Relaxed structures from a DFT study of the bcc Mo(110) / 4 atomic planes of Mo2N (fcc metal with ordered N in half of its octahedral holes)(001) / bcc Mo(110) junction

They can include metastable forms and reference structures, such as a clean host or a free molecule. Learned potentials proposed many of the starting structures, and made any amorphous part.

The stack (Mo104N12), relaxed in r2SCAN under constraints:
116
Lattice="4.3888 0 0 0 12.6567 0 0 0 42" pbc="T T F"
Mo 2.201 0.06 6.5
Mo 0.007 1.642 6.5
Mo 2.201 3.224 6.5
Mo 0.007 4.806 6.5
Mo 2.201 6.388 6.5
Mo 0.007 7.97 6.5
Mo 2.201 9.552 6.5
Mo 0.007 11.134 6.5
Mo 0.007 0.06 8.742
Mo 2.201 1.642 8.742
Mo 0.007 3.224 8.742
Mo 2.201 4.806 8.742
Mo 0.007 6.388 8.742
Mo 2.201 7.97 8.742
Mo 0.007 9.552 8.742
Mo 2.201 11.134 8.742
Mo 2.201 6.389 10.933
Mo 0.006 7.988 10.947
Mo 2.201 0.058 11.05
Mo 0.006 1.626 11.026
Mo 2.201 3.197 10.983
Mo 0.006 4.79 10.958
Mo 2.201 9.574 10.992
Mo 0.007 11.153 11.016
Mo 0.006 6.384 13.085
Mo 2.2 7.994 13.133
Mo 0.006 3.201 13.244
Mo 2.2 4.794 13.155
Mo 0.005 9.573 13.24
Mo 2.201 1.634 13.337
Mo 2.201 11.15 13.302
Mo 0.006 0.06 13.385
Mo 2.199 6.396 15.219
Mo 0.004 7.878 15.271
Mo 0.006 4.915 15.374
Mo 2.201 3.353 15.451
Mo 2.199 9.393 15.553
Mo 0.006 11.062 15.597
Mo 2.201 0.016 15.689
Mo 0.005 1.754 15.655
Mo 2.2 5.404 17.546
N 2.205 8.634 17.63
Mo 2.171 2.185 17.714
Mo 0.004 3.949 17.746
Mo 4.384 8.724 17.705
N 0.007 1.907 17.789
Mo 2.208 10.707 17.755
Mo 4.387 12.487 17.826
N 2.208 0.127 17.881
N 2.206 6.333 19.336
Mo 0.009 6.346 19.399
Mo 0.005 10.557 19.646
Mo 2.174 8.425 19.684
N 2.347 2.06 19.933
Mo 2.233 4.099 19.851
N 2.201 10.553 19.851
Mo 0.161 2.067 20.004
Mo 2.198 12.647 20.064
Mo 0.012 8.353 21.429
Mo 2.155 6.273 21.47
N 4.38 6.275 21.461
Mo 0.024 4.228 21.575
N 4.345 10.449 21.705
Mo 0.009 12.579 21.801
Mo 2.132 10.369 21.923
Mo 1.97 1.998 22.007
N 4.16 2.047 22.059
N 4.388 8.156 23.543
Mo 4.335 6.164 23.631
Mo 2.16 8.146 23.575
Mo 2.159 4.737 23.701
Mo 4.302 10.199 23.76
Mo 2.138 12.184 23.814
Mo 4.351 2.972 23.95
N 4.272 12.29 23.856
N 2.118 2.723 23.972
Mo 4.346 8.194 25.775
Mo 2.146 9.826 25.846
Mo 2.151 6.53 25.886
Mo 4.334 11.508 25.938
Mo 2.146 3.292 25.991
Mo 4.344 4.968 25.963
Mo 2.139 0.324 26.252
Mo 4.335 1.819 26.271
Mo 2.147 8.212 28.098
Mo 2.148 5.062 28.22
Mo 4.341 6.625 28.153
Mo 4.339 9.759 28.163
Mo 2.144 11.335 28.237
Mo 4.339 3.475 28.267
Mo 4.339 0.262 28.356
Mo 2.144 1.897 28.374
Mo 2.147 6.622 30.441
Mo 4.341 8.199 30.423
Mo 2.145 0.27 30.528
Mo 4.34 1.875 30.532
Mo 2.146 3.47 30.49
Mo 4.341 5.06 30.481
Mo 2.146 9.752 30.451
Mo 4.34 11.339 30.48
Mo 4.341 0.29 32.722
Mo 2.147 1.872 32.722
Mo 4.341 3.454 32.722
Mo 2.147 5.036 32.722
Mo 4.341 6.618 32.722
Mo 2.147 8.2 32.722
Mo 4.341 9.782 32.722
Mo 2.147 11.364 32.722
Mo 2.147 0.29 34.964
Mo 4.341 1.872 34.964
Mo 2.147 3.454 34.964
Mo 4.341 5.036 34.964
Mo 2.147 6.618 34.964
Mo 4.341 8.2 34.964
Mo 2.147 9.782 34.964
Mo 4.341 11.364 34.964

The stack (Mo104N12), relaxed in r2SCAN under constraints:
116
Lattice="4.3888 0 0 0 12.6567 0 0 0 42" pbc="T T F"
Mo 2.194 0 6.5
Mo 0 1.582 6.5
Mo 2.194 3.164 6.5
Mo 0 4.746 6.5
Mo 2.194 6.328 6.5
Mo 0 7.91 6.5
Mo 2.194 9.492 6.5
Mo 0 11.075 6.5
Mo 0 0 8.742
Mo 2.194 1.582 8.742
Mo 0 3.164 8.742
Mo 2.194 4.746 8.742
Mo 0 6.328 8.742
Mo 2.194 7.91 8.742
Mo 0 9.492 8.742
Mo 2.194 11.075 8.742
Mo 2.195 6.324 10.928
Mo 0 7.919 10.931
Mo 2.195 0.009 11.05
Mo 0 1.571 11.033
Mo 2.194 3.138 11.008
Mo 4.388 4.717 10.963
Mo 2.195 9.518 10.97
Mo 0 11.097 11.02
Mo 0 6.322 13.071
Mo 2.194 7.928 13.09
Mo 2.193 4.7 13.154
Mo 0.001 9.515 13.198
Mo 2.194 1.582 13.35
Mo 4.387 3.158 13.299
Mo 2.194 11.094 13.314
Mo 0.001 0.013 13.391
Mo 2.193 6.358 15.151
Mo 4.388 7.793 15.335
Mo 4.385 4.858 15.402
Mo 2.196 9.31 15.377
Mo 2.191 3.329 15.644
Mo 0 10.936 15.594
Mo 2.197 0.029 15.697
Mo 4.388 1.662 15.654
Mo 2.188 6.04 17.586
Mo 2.173 10.436 17.603
Mo 4.364 8.584 17.711
N 0.012 10.684 17.651
Mo 4.378 0.157 17.85
Mo 4.376 3.95 17.844
N 2.214 12.532 17.845
Mo 2.206 1.947 17.877
N 2.178 4.05 17.893
Mo 4.38 6.286 19.406
Mo 2.199 8.349 19.555
N 2.189 6.26 19.681
N 2.344 10.489 19.721
Mo 4.387 2.038 19.84
Mo 0.153 10.496 19.786
N 2.185 2.042 20.028
Mo 2.16 4.132 19.991
Mo 2.168 12.601 20.002
N 4.343 6.309 21.542
Mo 4.37 8.36 21.483
Mo 4.376 4.223 21.706
Mo 1.944 10.323 21.709
Mo 4.365 12.523 21.719
Mo 2.131 6.372 21.767
N 4.125 10.432 21.794
N 4.346 2.099 21.966
Mo 2.137 2.047 22.12
Mo 4.322 6.613 23.686
Mo 2.144 8.2 23.707
Mo 2.149 4.618 23.759
N 4.33 4.558 23.751
N 2.103 10.254 23.847
Mo 2.137 12.387 23.801
Mo 4.341 9.953 23.872
N 4.305 12.141 23.858
Mo 4.318 1.497 23.968
Mo 4.332 5.102 25.896
Mo 2.133 6.749 25.923
Mo 2.128 10.07 25.921
Mo 4.326 8.339 25.968
Mo 4.316 11.764 25.984
Mo 2.134 3.58 26.141
Mo 2.127 0.638 26.172
Mo 4.324 2.139 26.37
Mo 2.131 5.263 28.248
Mo 4.325 6.822 28.229
Mo 2.13 8.405 28.215
Mo 4.324 9.991 28.207
Mo 2.128 11.563 28.253
Mo 4.323 0.471 28.388
Mo 2.13 2.095 28.446
Mo 4.325 3.708 28.383
Mo 4.325 5.276 30.525
Mo 2.131 6.844 30.513
Mo 4.324 8.41 30.501
Mo 2.13 9.981 30.507
Mo 4.323 11.55 30.531
Mo 2.129 0.488 30.576
Mo 4.324 2.092 30.598
Mo 2.13 3.686 30.57
Mo 4.324 0.502 32.784
Mo 2.13 2.084 32.784
Mo 4.324 3.666 32.784
Mo 2.13 5.248 32.784
Mo 4.324 6.83 32.784
Mo 2.13 8.412 32.784
Mo 4.324 9.994 32.784
Mo 2.13 11.576 32.784
Mo 2.13 0.502 35.026
Mo 4.324 2.084 35.026
Mo 2.13 3.666 35.026
Mo 4.324 5.248 35.026
Mo 2.13 6.83 35.026
Mo 4.324 8.412 35.026
Mo 2.13 9.994 35.026
Mo 4.324 11.576 35.026

The stack (Mo103N12), relaxed in r2SCAN under constraints:
115
Lattice="4.3888 0 0 0 12.6567 0 0 0 42" pbc="T T F"
Mo 2.194 0 6.5
Mo 0 1.582 6.5
Mo 2.194 3.164 6.5
Mo 0 4.746 6.5
Mo 2.194 6.328 6.5
Mo 0 7.91 6.5
Mo 2.194 9.492 6.5
Mo 0 11.075 6.5
Mo 0 0 8.742
Mo 2.194 1.582 8.742
Mo 0 3.164 8.742
Mo 2.194 4.746 8.742
Mo 0 6.328 8.742
Mo 2.194 7.91 8.742
Mo 0 9.492 8.742
Mo 2.194 11.075 8.742
Mo 4.381 1.589 10.935
Mo 2.195 12.637 10.949
Mo 2.188 3.177 10.969
Mo 4.385 4.765 11.006
Mo 2.196 6.329 11.021
Mo 0.006 7.903 11.019
Mo 2.201 9.468 11.008
Mo 0.003 11.048 10.982
Mo 2.169 1.602 13.098
Mo 0.006 12.617 13.12
Mo 4.369 3.216 13.185
Mo 2.208 11.054 13.245
Mo 2.186 4.77 13.29
Mo 0.005 6.332 13.304
Mo 2.209 7.922 13.289
Mo 0.017 9.487 13.283
Mo 4.35 1.583 15.143
Mo 2.216 0.034 15.302
Mo 2.145 2.988 15.512
Mo 0.032 7.943 15.531
Mo 4.367 4.656 15.641
Mo 2.209 6.281 15.584
Mo 2.237 9.522 15.566
Mo 0.032 11.191 15.574
Mo 0.411 1.044 17.524
N 2.129 2.454 17.483
N 0.092 11.728 17.692
Mo 2.318 11.698 17.682
N 4.378 4.352 17.767
Mo 2.174 4.493 17.752
Mo 0.058 6.391 17.817
Mo 2.246 7.988 17.758
Mo 0.117 9.638 17.816
Mo 2.45 1.619 19.286
N 0.112 1.869 19.443
Mo 2.314 9.919 19.705
Mo 4.356 3.967 19.827
Mo 2.273 6.19 19.789
Mo 0.024 12.194 19.795
N 0.028 6.032 19.947
N 0.088 10.155 19.898
Mo 0.007 8.073 20.019
N 2.237 1.741 21.358
Mo 2.18 3.83 21.435
Mo 2.196 12.306 21.419
Mo 0.104 1.755 21.566
N 2.243 10.161 21.748
N 2.236 5.994 21.813
Mo 0.102 6.055 22.049
Mo 0.111 10.101 22.02
Mo 2.154 8.086 22.119
Mo 2.399 1.751 23.462
N 2.248 3.801 23.538
N 2.248 12.354 23.532
Mo 0.067 3.752 23.566
Mo 0.068 12.398 23.56
Mo 2.353 5.793 23.819
Mo 2.353 10.349 23.783
Mo 0.05 8.106 24.055
N 2.256 8.075 24.347
Mo 2.246 0.064 25.676
Mo 0.071 1.746 25.673
Mo 2.243 3.438 25.696
Mo 0.063 5.134 25.849
Mo 0.066 11.021 25.84
Mo 2.24 6.721 26.089
Mo 2.245 9.455 26.075
Mo 0.054 0.176 27.954
Mo 2.255 1.754 27.964
Mo 0.054 3.333 27.961
Mo 2.25 4.903 28.086
Mo 0.045 6.485 28.133
Mo 0.046 9.681 28.13
Mo 2.25 11.262 28.081
Mo 2.24 8.086 28.225
Mo 2.247 0.188 30.261
Mo 0.055 1.755 30.271
Mo 2.247 3.322 30.264
Mo 0.052 4.905 30.299
Mo 0.053 11.261 30.297
Mo 2.243 6.482 30.364
Mo 0.048 8.084 30.35
Mo 2.244 9.686 30.363
Mo 0.051 0.174 32.552
Mo 2.245 1.756 32.552
Mo 0.051 3.338 32.552
Mo 2.245 4.92 32.552
Mo 0.051 6.502 32.552
Mo 2.245 8.084 32.552
Mo 0.051 9.666 32.552
Mo 2.245 11.248 32.552
Mo 2.245 0.174 34.794
Mo 0.051 1.756 34.794
Mo 2.245 3.338 34.794
Mo 0.051 4.92 34.794
Mo 2.245 6.502 34.794
Mo 0.051 8.084 34.794
Mo 2.245 9.666 34.794
Mo 0.051 11.248 34.794

The stack (Mo104N12), relaxed in r2SCAN under constraints:
116
Lattice="4.3888 0 0 0 12.6567 0 0 0 42" pbc="T T F"
Mo 2.194 0 6.5
Mo 0 1.582 6.5
Mo 2.194 3.164 6.5
Mo 0 4.746 6.5
Mo 2.194 6.328 6.5
Mo 0 7.91 6.5
Mo 2.194 9.492 6.5
Mo 0 11.075 6.5
Mo 0 0 8.742
Mo 2.194 1.582 8.742
Mo 0 3.164 8.742
Mo 2.194 4.746 8.742
Mo 0 6.328 8.742
Mo 2.194 7.91 8.742
Mo 0 9.492 8.742
Mo 2.194 11.075 8.742
Mo 4.38 1.589 10.935
Mo 2.194 12.638 10.947
Mo 2.188 3.177 10.968
Mo 4.386 4.765 11.007
Mo 2.197 6.329 11.02
Mo 0.006 7.902 11.02
Mo 2.201 9.468 11.008
Mo 0.003 11.048 10.982
Mo 2.166 1.603 13.098
Mo 0.004 12.619 13.119
Mo 4.368 3.215 13.186
Mo 2.207 11.054 13.245
Mo 2.187 4.769 13.292
Mo 0.006 6.333 13.302
Mo 2.211 7.921 13.291
Mo 0.017 9.489 13.281
Mo 4.344 1.581 15.147
Mo 2.211 0.035 15.301
Mo 2.142 2.981 15.516
Mo 0.036 7.945 15.536
Mo 4.373 4.657 15.637
Mo 2.212 6.281 15.58
Mo 2.239 9.524 15.563
Mo 0.037 11.193 15.576
Mo 0.43 1.06 17.529
N 2.138 2.454 17.494
Mo 2.19 4.496 17.739
N 0.079 11.744 17.695
Mo 2.322 11.719 17.682
N 4.387 4.348 17.761
Mo 0.054 6.391 17.799
Mo 2.252 8.002 17.772
Mo 0.107 9.645 17.798
Mo 2.426 1.656 19.322
N 0.114 1.853 19.493
Mo 2.29 9.95 19.696
Mo 4.358 3.948 19.818
Mo 2.259 6.182 19.772
Mo 0.016 12.22 19.8
N 0.072 6.032 19.914
N 0.116 10.161 19.863
Mo 0.035 8.076 20.055
N 2.155 1.745 21.422
Mo 2.282 3.831 21.453
Mo 2.299 12.32 21.452
Mo 4.359 1.76 21.632
N 2.293 10.177 21.749
N 2.259 5.975 21.807
Mo 0.017 5.96 22.001
Mo 0.036 10.184 21.965
Mo 2.43 8.083 22.053
Mo 2.063 1.744 23.551
N 2.144 3.793 23.573
Mo 4.342 3.767 23.618
N 2.142 12.354 23.578
Mo 4.345 12.379 23.625
Mo 2.092 5.783 23.832
Mo 0.272 8.111 23.831
Mo 2.103 10.354 23.796
N 2.506 8.072 24.306
Mo 2.048 0.078 25.772
Mo 4.238 1.739 25.779
Mo 2.042 3.412 25.783
Mo 4.183 5.005 25.974
Mo 4.189 11.133 25.96
Mo 1.892 9.552 26.142
Mo 1.884 6.6 26.159
Mo 4.041 8.069 26.263
Mo 4.185 0.177 28.084
Mo 1.995 1.745 28.093
Mo 4.185 3.311 28.091
Mo 1.965 4.877 28.228
Mo 1.966 11.267 28.222
Mo 4.124 6.456 28.32
Mo 4.127 9.689 28.313
Mo 1.902 8.075 28.377
Mo 1.97 0.183 30.417
Mo 4.165 1.745 30.42
Mo 1.97 3.305 30.42
Mo 4.154 4.878 30.474
Mo 1.948 6.471 30.509
Mo 4.135 8.074 30.52
Mo 1.948 9.677 30.507
Mo 4.155 11.268 30.473
Mo 4.152 0.163 32.711
Mo 1.958 1.745 32.711
Mo 4.152 3.327 32.711
Mo 1.958 4.909 32.711
Mo 4.152 6.491 32.711
Mo 1.958 8.073 32.711
Mo 4.152 9.655 32.711
Mo 1.958 11.238 32.711
Mo 1.958 0.163 34.953
Mo 4.152 1.745 34.953
Mo 1.958 3.327 34.953
Mo 4.152 4.909 34.953
Mo 1.958 6.491 34.953
Mo 4.152 8.073 34.953
Mo 1.958 9.655 34.953
Mo 4.152 11.238 34.953

The stack (Mo104N12), relaxed in r2SCAN under constraints:
116
Lattice="4.3888 0 0 0 12.6567 0 0 0 42" pbc="T T F"
Mo 2.194 0 6.5
Mo 0 1.582 6.5
Mo 2.194 3.164 6.5
Mo 0 4.746 6.5
Mo 2.194 6.328 6.5
Mo 0 7.91 6.5
Mo 2.194 9.492 6.5
Mo 0 11.075 6.5
Mo 0 0 8.742
Mo 2.194 1.582 8.742
Mo 0 3.164 8.742
Mo 2.194 4.746 8.742
Mo 0 6.328 8.742
Mo 2.194 7.91 8.742
Mo 0 9.492 8.742
Mo 2.194 11.075 8.742
Mo 0.004 1.582 10.92
Mo 2.196 3.186 10.942
Mo 2.195 12.635 10.942
Mo 4.387 4.774 10.991
Mo 2.191 6.347 11.023
Mo 2.191 9.473 11.023
Mo 4.387 11.047 10.991
Mo 4.385 7.91 11.054
Mo 2.21 1.582 13.053
Mo 0.005 3.202 13.118
Mo 0.005 12.618 13.118
Mo 2.191 4.772 13.259
Mo 4.38 6.334 13.326
Mo 4.379 9.486 13.325
Mo 2.19 11.048 13.259
Mo 2.185 7.91 13.395
Mo 0.024 1.582 15.135
Mo 2.209 0.129 15.33
Mo 2.21 3.035 15.33
Mo 4.38 4.559 15.542
Mo 4.377 11.261 15.542
Mo 2.17 6.22 15.619
Mo 2.168 9.6 15.617
Mo 4.372 7.911 15.656
Mo 4.17 1.582 17.615
Mo 2.143 3.821 17.747
Mo 4.271 5.869 17.739
Mo 4.273 9.952 17.739
Mo 2.14 12 17.748
N 4.341 3.718 17.8
Mo 2.161 7.912 17.796
N 4.346 7.911 17.809
N 4.343 12.103 17.801
Mo 2.096 1.583 19.526
Mo 2.11 5.803 19.593
Mo 2.112 10.019 19.594
N 4.339 1.582 19.831
N 4.337 5.789 19.819
N 4.339 10.032 19.819
Mo 4.372 3.663 19.892
Mo 0.007 7.911 19.915
Mo 4.371 12.158 19.893
N 2.143 1.582 21.645
Mo 2.18 3.663 21.586
Mo 2.204 7.91 21.563
Mo 2.18 12.158 21.585
N 2.141 5.789 21.656
N 2.143 10.033 21.658
Mo 4.288 1.583 21.95
Mo 4.302 5.804 21.882
Mo 4.304 10.019 21.882
N 2.145 3.719 23.678
Mo 4.337 3.823 23.73
Mo 2.072 5.87 23.735
N 2.151 7.911 23.669
Mo 4.355 7.912 23.681
Mo 2.073 9.952 23.737
Mo 4.334 12.001 23.73
N 2.148 12.103 23.679
Mo 1.969 1.581 23.86
Mo 2.178 7.913 25.822
Mo 2.186 4.563 25.936
Mo 4.364 6.222 25.859
Mo 4.362 9.602 25.86
Mo 2.183 11.265 25.934
Mo 0.016 0.132 26.147
Mo 0.017 3.038 26.147
Mo 2.22 1.585 26.341
Mo 4.381 7.914 28.084
Mo 4.386 4.776 28.22
Mo 2.187 6.337 28.153
Mo 2.186 9.489 28.153
Mo 4.386 11.051 28.219
Mo 0.018 1.585 28.424
Mo 2.201 3.206 28.359
Mo 2.201 12.622 28.359
Mo 2.192 7.914 30.425
Mo 0.004 3.189 30.537
Mo 2.195 4.777 30.489
Mo 4.387 6.35 30.457
Mo 4.388 9.477 30.457
Mo 2.195 11.051 30.488
Mo 0.003 12.638 30.537
Mo 2.201 1.585 30.559
Mo 2.197 0.003 32.739
Mo 0.003 1.585 32.739
Mo 2.197 3.167 32.739
Mo 0.003 4.749 32.739
Mo 2.197 6.332 32.739
Mo 0.003 7.914 32.739
Mo 2.197 9.496 32.739
Mo 0.003 11.078 32.739
Mo 0.003 0.003 34.981
Mo 2.197 1.585 34.981
Mo 0.003 3.167 34.981
Mo 2.197 4.749 34.981
Mo 0.003 6.332 34.981
Mo 2.197 7.914 34.981
Mo 0.003 9.496 34.981
Mo 2.197 11.078 34.981

The stack (Mo103N12), relaxed in r2SCAN under constraints:
115
Lattice="4.3888 0 0 0 12.6567 0 0 0 42" pbc="T T F"
Mo 2.194 0 6.5
Mo 0 1.582 6.5
Mo 2.194 3.164 6.5
Mo 0 4.746 6.5
Mo 2.194 6.328 6.5
Mo 0 7.91 6.5
Mo 2.194 9.492 6.5
Mo 0 11.075 6.5
Mo 0 0 8.742
Mo 2.194 1.582 8.742
Mo 0 3.164 8.742
Mo 2.194 4.746 8.742
Mo 0 6.328 8.742
Mo 2.194 7.91 8.742
Mo 0 9.492 8.742
Mo 2.194 11.075 8.742
Mo 2.192 3.141 10.94
Mo 4.383 4.744 10.919
Mo 2.192 6.349 10.942
Mo 0.001 1.552 10.996
Mo 0 7.939 10.992
Mo 2.197 9.51 11.027
Mo 2.197 12.636 11.023
Mo 0.004 11.073 11.057
Mo 2.177 4.741 13.049
Mo 4.384 3.122 13.116
Mo 4.381 6.371 13.113
Mo 2.197 1.552 13.27
Mo 2.196 7.937 13.26
Mo 0.007 9.493 13.34
Mo 0.007 12.642 13.318
Mo 2.203 11.069 13.4
Mo 4.362 4.747 15.125
Mo 2.18 3.29 15.333
Mo 2.176 6.191 15.315
Mo 0.003 7.721 15.55
Mo 2.217 0.078 15.611
Mo 0.008 1.767 15.56
Mo 2.214 9.357 15.635
Mo 0.02 11.067 15.667
Mo 0.194 4.686 17.596
Mo 0.088 0.397 17.701
Mo 2.256 2.489 17.769
N 0.034 2.552 17.783
N 0.037 6.83 17.773
Mo 2.252 6.944 17.753
Mo 0.09 8.972 17.836
N 0.032 11.014 17.825
Mo 2.237 10.999 17.836
Mo 2.277 4.716 19.488
Mo 2.256 0.466 19.561
Mo 2.255 8.885 19.633
N 0.063 0.481 19.78
N 0.056 4.722 19.805
Mo 0.031 2.623 19.87
Mo 0.026 6.798 19.856
N 0.062 8.88 19.937
Mo 0.03 10.979 19.923
Mo 2.291 2.61 21.484
Mo 2.284 11.028 21.537
N 2.228 0.487 21.633
N 2.234 4.734 21.596
N 2.24 8.869 21.705
Mo 0.019 0.48 21.844
Mo 0.006 4.763 21.917
Mo 2.317 6.781 21.996
Mo 0.007 8.812 22.013
Mo 0.037 2.532 23.61
N 2.236 2.56 23.576
Mo 0.039 11.079 23.636
N 2.236 11.054 23.618
Mo 2.175 0.481 23.717
Mo 2.13 4.58 23.699
Mo 2.149 9.035 23.765
Mo 0.051 6.82 23.983
N 2.234 6.791 24.247
Mo 0.032 0.472 25.729
Mo 2.239 2.214 25.73
Mo 2.242 11.379 25.746
Mo 0.042 3.895 25.87
Mo 0.042 9.678 25.879
Mo 2.246 5.427 26.041
Mo 2.248 8.127 26.059
Mo 2.238 0.459 28.005
Mo 0.046 2.047 27.982
Mo 0.046 11.528 27.986
Mo 2.238 3.63 28.104
Mo 0.053 5.2 28.139
Mo 0.053 8.369 28.147
Mo 2.239 9.942 28.11
Mo 2.247 6.782 28.23
Mo 0.046 0.455 30.296
Mo 2.242 2.025 30.282
Mo 0.047 3.608 30.32
Mo 0.048 9.959 30.322
Mo 2.241 11.543 30.283
Mo 2.244 5.181 30.376
Mo 0.05 6.784 30.37
Mo 2.244 8.385 30.379
Mo 2.24 0.455 32.57
Mo 0.046 2.037 32.57
Mo 2.24 3.619 32.57
Mo 0.046 5.201 32.57
Mo 2.24 6.783 32.57
Mo 0.046 8.365 32.57
Mo 2.24 9.947 32.57
Mo 0.046 11.529 32.57
Mo 0.046 0.455 34.812
Mo 2.24 2.037 34.812
Mo 0.046 3.619 34.812
Mo 2.24 5.201 34.812
Mo 0.046 6.783 34.812
Mo 2.24 8.365 34.812
Mo 0.046 9.947 34.812
Mo 2.24 11.529 34.812

The stack (Mo102N12), relaxed in r2SCAN under constraints:
114
Lattice="4.3888 0 0 0 12.6567 0 0 0 42" pbc="T T F"
Mo 2.194 0 6.5
Mo 0 1.582 6.5
Mo 2.194 3.164 6.5
Mo 0 4.746 6.5
Mo 2.194 6.328 6.5
Mo 0 7.91 6.5
Mo 2.194 9.492 6.5
Mo 0 11.075 6.5
Mo 0 0 8.742
Mo 2.194 1.582 8.742
Mo 0 3.164 8.742
Mo 2.194 4.746 8.742
Mo 0 6.328 8.742
Mo 2.194 7.91 8.742
Mo 0 9.492 8.742
Mo 2.194 11.075 8.742
Mo 0.003 4.725 10.934
Mo 2.197 6.328 10.943
Mo 0.003 7.932 10.934
Mo 2.192 0 11.019
Mo 4.387 1.569 11.032
Mo 2.193 3.152 10.99
Mo 2.194 9.504 10.99
Mo 4.387 11.087 11.032
Mo 0.006 6.328 13.082
Mo 4.383 3.174 13.204
Mo 2.201 4.745 13.166
Mo 2.202 7.911 13.166
Mo 4.384 9.482 13.204
Mo 4.383 0 13.307
Mo 2.191 1.585 13.331
Mo 2.19 11.072 13.331
Mo 0.007 4.974 15.258
Mo 0.012 7.682 15.258
Mo 2.184 3.445 15.445
Mo 2.186 9.211 15.445
Mo 2.173 -0.001 15.585
Mo 4.384 1.766 15.572
Mo 4.385 10.891 15.571
N 0.002 6.329 17.028
Mo 2.211 6.329 17.248
Mo 4.313 0 17.556
Mo 4.258 4.102 17.586
Mo 4.254 8.555 17.586
Mo 2.174 2.085 17.711
N 4.371 2.084 17.715
Mo 2.174 10.573 17.711
N 4.373 10.573 17.714
Mo 0.175 6.329 19.231
Mo 2.158 0 19.428
Mo 2.15 4.335 19.365
Mo 2.149 8.323 19.365
N 4.358 0 19.64
N 4.337 4.316 19.68
N 4.338 8.341 19.68
Mo 0.035 2.155 19.792
Mo 0.034 10.502 19.791
Mo 2.13 2.155 21.343
Mo 2.13 10.503 21.343
N 2.196 0.001 21.495
N 2.216 4.316 21.455
N 2.216 8.341 21.454
Mo 0.007 0.001 21.706
Mo 0.015 4.334 21.769
Mo 0.015 8.323 21.769
Mo 1.989 6.329 21.903
N 2.18 2.085 23.42
Mo 4.379 2.084 23.423
N 2.182 10.573 23.419
Mo 4.38 10.573 23.423
Mo 2.299 4.102 23.549
Mo 2.296 8.556 23.548
Mo 2.24 0.001 23.579
Mo 4.342 6.328 23.886
N 2.163 6.329 24.107
Mo 4.381 0.002 25.55
Mo 2.169 1.767 25.563
Mo 2.17 10.892 25.563
Mo 4.368 3.446 25.69
Mo 4.369 9.213 25.69
Mo 2.153 4.976 25.876
Mo 2.158 7.684 25.876
Mo 2.171 0.001 27.827
Mo 4.363 1.586 27.803
Mo 4.363 11.073 27.803
Mo 2.17 3.175 27.93
Mo 2.171 9.483 27.93
Mo 4.351 4.746 27.969
Mo 4.353 7.912 27.968
Mo 2.159 6.329 28.053
Mo 4.362 0.001 30.116
Mo 2.167 1.57 30.103
Mo 4.36 3.154 30.145
Mo 4.361 9.505 30.145
Mo 2.166 11.089 30.103
Mo 2.162 4.726 30.2
Mo 4.356 6.33 30.192
Mo 2.162 7.933 30.2
Mo 2.165 0.001 32.393
Mo 4.36 1.583 32.393
Mo 2.165 3.165 32.393
Mo 4.36 4.747 32.393
Mo 2.165 6.33 32.393
Mo 4.36 7.912 32.393
Mo 2.165 9.494 32.393
Mo 4.36 11.076 32.393
Mo 4.36 0.001 34.635
Mo 2.165 1.583 34.635
Mo 4.36 3.165 34.635
Mo 2.165 4.747 34.635
Mo 4.36 6.33 34.635
Mo 2.165 7.912 34.635
Mo 4.36 9.494 34.635
Mo 2.165 11.076 34.635
